Relaxed surfaces of MgFeIr2 (P4/mmm)

Miller indices refer to the conventional cell with roughly a = 3.0 Å, c = 12.3 Å. A slab's termination, or an adsorbate's site, needn't be the most stable one. Unless it was free, the lattice is the bulk crystal's, which may come from another functional.

A (001) slab (4 Fe, 8 Ir and 4 Mg atoms, net moment 0.4 μB), relaxed in r2SCAN with the first 8 atoms held:
16
Lattice="3.0452 0 0 0 3.0452 0 0 0 37.0975" pbc="T T F"
Ir 1.523 1.523 5.989
Fe 0 0 7.289
Ir 1.523 1.523 8.853
Fe 0 0 10.347
Ir 1.523 1.523 11.744
Mg 0 0 13.398
Ir 1.523 1.523 14.935
Mg 0 0 16.472
Ir 1.523 1.523 18.122
Fe 0 0 19.521
Ir 1.523 1.523 21.038
Fe 0 0 22.558
Ir 1.523 1.523 23.956
Mg 0 0 25.633
Ir 1.523 1.523 27.218
Mg 0 0 28.685

A (001) slab with N added as an adsorbate (16 Fe, 32 Ir, 16 Mg and 1 N atoms, net moment 0.5 μB), relaxed in r2SCAN with the first 32 atoms held:
65
Lattice="6.0904 0 0 0 6.0904 0 0 0 37.0975" pbc="T T F"
Mg 0 0 5.91
Mg 3.045 0 5.91
Mg 0 3.045 5.91
Mg 3.045 3.045 5.91
Ir 1.523 1.523 7.378
Ir 4.568 1.523 7.378
Ir 1.523 4.568 7.378
Ir 4.568 4.568 7.378
Mg 0 0 8.962
Mg 3.045 0 8.962
Mg 0 3.045 8.962
Mg 3.045 3.045 8.962
Ir 1.523 1.523 10.638
Ir 4.568 1.523 10.638
Ir 1.523 4.568 10.638
Ir 4.568 4.568 10.638
Fe 0 0 12.035
Fe 3.045 0 12.035
Fe 0 3.045 12.035
Fe 3.045 3.045 12.035
Ir 1.523 1.523 13.555
Ir 4.568 1.523 13.555
Ir 1.523 4.568 13.555
Ir 4.568 4.568 13.555
Fe 0 0 15.074
Fe 3.045 0 15.074
Fe 0 3.045 15.074
Fe 3.045 3.045 15.074
Ir 1.523 1.523 16.472
Ir 4.568 1.523 16.472
Ir 1.523 4.568 16.472
Ir 4.568 4.568 16.472
Mg 3.047 0 18.12
Mg 6.089 0 18.12
Mg 3.046 3.045 18.121
Mg 6.09 3.045 18.121
Ir 1.523 1.521 19.661
Ir 4.568 1.523 19.664
Ir 1.523 4.569 19.661
Ir 4.568 4.568 19.664
Mg 0.001 0 21.202
Mg 3.044 0 21.202
Mg 0.001 3.045 21.2
Mg 3.044 3.045 21.2
Ir 1.523 1.525 22.846
Ir 4.568 1.523 22.843
Ir 1.523 4.566 22.846
Ir 4.568 4.567 22.843
Fe 0.007 0 24.244
Fe 3.038 0 24.244
Fe 0.001 3.045 24.249
Fe 3.044 3.045 24.249
Ir 4.568 1.506 25.731
Ir 4.568 4.584 25.731
Ir 1.523 1.519 25.778
Ir 1.523 4.571 25.778
Fe 3.064 0 27.305
Fe 6.071 0 27.305
Fe 3.083 3.045 27.254
Fe 6.053 3.045 27.254
Ir 4.568 1.549 28.589
Ir 4.568 4.541 28.589
Ir 1.523 1.612 28.658
Ir 1.523 4.478 28.658
N 1.523 0 29.552

A (001) slab with N added as an adsorbate (16 Fe, 32 Ir, 16 Mg and 1 N atoms, net moment 1.6 μB), relaxed in r2SCAN with the first 32 atoms held:
65
Lattice="6.0904 0 0 0 6.0904 0 0 0 37.0975" pbc="T T F"
Ir 1.523 1.523 5.989
Ir 4.568 1.523 5.989
Ir 1.523 4.568 5.989
Ir 4.568 4.568 5.989
Fe 0 0 7.289
Fe 3.045 0 7.289
Fe 0 3.045 7.289
Fe 3.045 3.045 7.289
Ir 1.523 1.523 8.853
Ir 4.568 1.523 8.853
Ir 1.523 4.568 8.853
Ir 4.568 4.568 8.853
Fe 0 0 10.347
Fe 3.045 0 10.347
Fe 0 3.045 10.347
Fe 3.045 3.045 10.347
Ir 1.523 1.523 11.744
Ir 4.568 1.523 11.744
Ir 1.523 4.568 11.744
Ir 4.568 4.568 11.744
Mg 0 0 13.398
Mg 3.045 0 13.398
Mg 0 3.045 13.398
Mg 3.045 3.045 13.398
Ir 1.523 1.523 14.935
Ir 4.568 1.523 14.935
Ir 1.523 4.568 14.935
Ir 4.568 4.568 14.935
Mg 0 0 16.472
Mg 3.045 0 16.472
Mg 0 3.045 16.472
Mg 3.045 3.045 16.472
Ir 1.523 1.523 18.121
Ir 4.568 1.523 18.121
Ir 1.523 4.568 18.121
Ir 4.568 4.568 18.12
Fe 3.047 3.047 19.522
Fe 6.089 3.047 19.522
Fe 3.047 6.089 19.522
Fe 6.089 6.089 19.522
Ir 1.523 1.523 21.037
Ir 4.568 1.523 21.036
Ir 1.523 4.568 21.036
Ir 4.568 4.568 21.04
Fe 0.01 0.01 22.563
Fe 3.035 0.01 22.563
Fe 0.01 3.035 22.563
Fe 3.035 3.035 22.563
Ir 4.568 4.568 23.931
Ir 1.523 1.523 23.992
Ir 4.568 1.523 23.951
Ir 1.523 4.568 23.951
Mg 3.074 3.074 25.644
Mg 6.061 3.074 25.644
Mg 3.074 6.061 25.644
Mg 6.061 6.061 25.644
Ir 1.523 1.523 27.072
Ir 4.568 1.523 27.224
Ir 1.523 4.568 27.224
Ir 4.568 4.568 27.363
Mg 0.07 0.07 28.82
Mg 2.975 0.07 28.82
Mg 0.07 2.975 28.82
Mg 2.975 2.975 28.82
N 1.523 1.523 29.233

A (001) slab with O added as an adsorbate (16 Fe, 32 Ir, 16 Mg and 1 O atoms, net moment 1.6 μB), relaxed in r2SCAN with the first 32 atoms held:
65
Lattice="6.0904 0 0 0 6.0904 0 0 0 37.0975" pbc="T T F"
Ir 1.523 1.523 5.989
Ir 4.568 1.523 5.989
Ir 1.523 4.568 5.989
Ir 4.568 4.568 5.989
Fe 0 0 7.289
Fe 3.045 0 7.289
Fe 0 3.045 7.289
Fe 3.045 3.045 7.289
Ir 1.523 1.523 8.853
Ir 4.568 1.523 8.853
Ir 1.523 4.568 8.853
Ir 4.568 4.568 8.853
Fe 0 0 10.347
Fe 3.045 0 10.347
Fe 0 3.045 10.347
Fe 3.045 3.045 10.347
Ir 1.523 1.523 11.744
Ir 4.568 1.523 11.744
Ir 1.523 4.568 11.744
Ir 4.568 4.568 11.744
Mg 0 0 13.398
Mg 3.045 0 13.398
Mg 0 3.045 13.398
Mg 3.045 3.045 13.398
Ir 1.523 1.523 14.935
Ir 4.568 1.523 14.935
Ir 1.523 4.568 14.935
Ir 4.568 4.568 14.935
Mg 0 0 16.472
Mg 3.045 0 16.472
Mg 0 3.045 16.472
Mg 3.045 3.045 16.472
Ir 1.523 1.523 18.125
Ir 4.568 1.523 18.122
Ir 1.523 4.568 18.122
Ir 4.568 4.568 18.121
Fe 3.047 3.047 19.522
Fe 6.089 3.047 19.522
Fe 3.047 6.089 19.522
Fe 6.089 6.089 19.522
Ir 1.523 1.523 21.046
Ir 4.568 1.523 21.037
Ir 1.523 4.568 21.037
Ir 4.568 4.568 21.04
Fe 0.014 0.014 22.561
Fe 3.032 0.013 22.561
Fe 0.013 3.032 22.561
Fe 3.032 3.032 22.561
Ir 4.568 1.522 23.948
Ir 1.522 4.568 23.948
Ir 4.568 4.568 23.915
Ir 1.523 1.523 24.02
Mg 3.089 3.089 25.624
Mg 6.046 3.089 25.625
Mg 3.089 6.046 25.625
Mg 6.047 6.047 25.625
Ir 1.524 1.524 26.972
Ir 4.567 1.523 27.204
Ir 1.523 4.567 27.204
Ir 4.567 4.567 27.334
Mg 0.081 0.081 28.734
Mg 2.963 0.082 28.736
Mg 0.082 2.963 28.736
Mg 2.962 2.962 28.738
O 1.519 1.519 29.253

A (001) slab (16 Fe, 32 Ir and 16 Mg atoms, net moment 1 μB), relaxed in r2SCAN with the first 32 atoms held:
64
Lattice="6.0904 0 0 0 6.0904 0 0 0 37.0975" pbc="T T F"
Ir 1.523 1.523 5.989
Ir 4.568 1.523 5.989
Ir 1.523 4.568 5.989
Ir 4.568 4.568 5.989
Fe 0 0 7.289
Fe 3.045 0 7.289
Fe 0 3.045 7.289
Fe 3.045 3.045 7.289
Ir 1.523 1.523 8.853
Ir 4.568 1.523 8.853
Ir 1.523 4.568 8.853
Ir 4.568 4.568 8.853
Fe 0 0 10.347
Fe 3.045 0 10.347
Fe 0 3.045 10.347
Fe 3.045 3.045 10.347
Ir 1.523 1.523 11.744
Ir 4.568 1.523 11.744
Ir 1.523 4.568 11.744
Ir 4.568 4.568 11.744
Mg 0 0 13.398
Mg 3.045 0 13.398
Mg 0 3.045 13.398
Mg 3.045 3.045 13.398
Ir 1.523 1.523 14.935
Ir 4.568 1.523 14.935
Ir 1.523 4.568 14.935
Ir 4.568 4.568 14.935
Mg 0 0 16.472
Mg 3.045 0 16.472
Mg 0 3.045 16.472
Mg 3.045 3.045 16.472
Ir 1.523 1.523 18.123
Ir 4.568 1.523 18.122
Ir 1.523 4.568 18.122
Ir 4.568 4.568 18.123
Fe 0 0 19.523
Fe 3.045 0 19.523
Fe 0 3.045 19.523
Fe 3.045 3.045 19.523
Ir 1.523 1.523 21.041
Ir 4.568 1.523 21.041
Ir 1.523 4.568 21.041
Ir 4.568 4.568 21.041
Fe 0 0 22.562
Fe 3.045 0 22.562
Fe 0 3.045 22.562
Fe 3.045 3.045 22.562
Ir 1.523 1.523 23.959
Ir 4.568 1.523 23.958
Ir 1.523 4.568 23.958
Ir 4.568 4.568 23.958
Mg 0 0 25.638
Mg 3.045 0 25.638
Mg 0 3.045 25.638
Mg 3.045 3.045 25.638
Ir 1.523 1.523 27.218
Ir 4.568 1.522 27.219
Ir 1.522 4.568 27.219
Ir 4.568 4.568 27.219
Mg 0 0 28.681
Mg 3.045 0 28.681
Mg 0 3.045 28.681
Mg 3.045 3.045 28.681
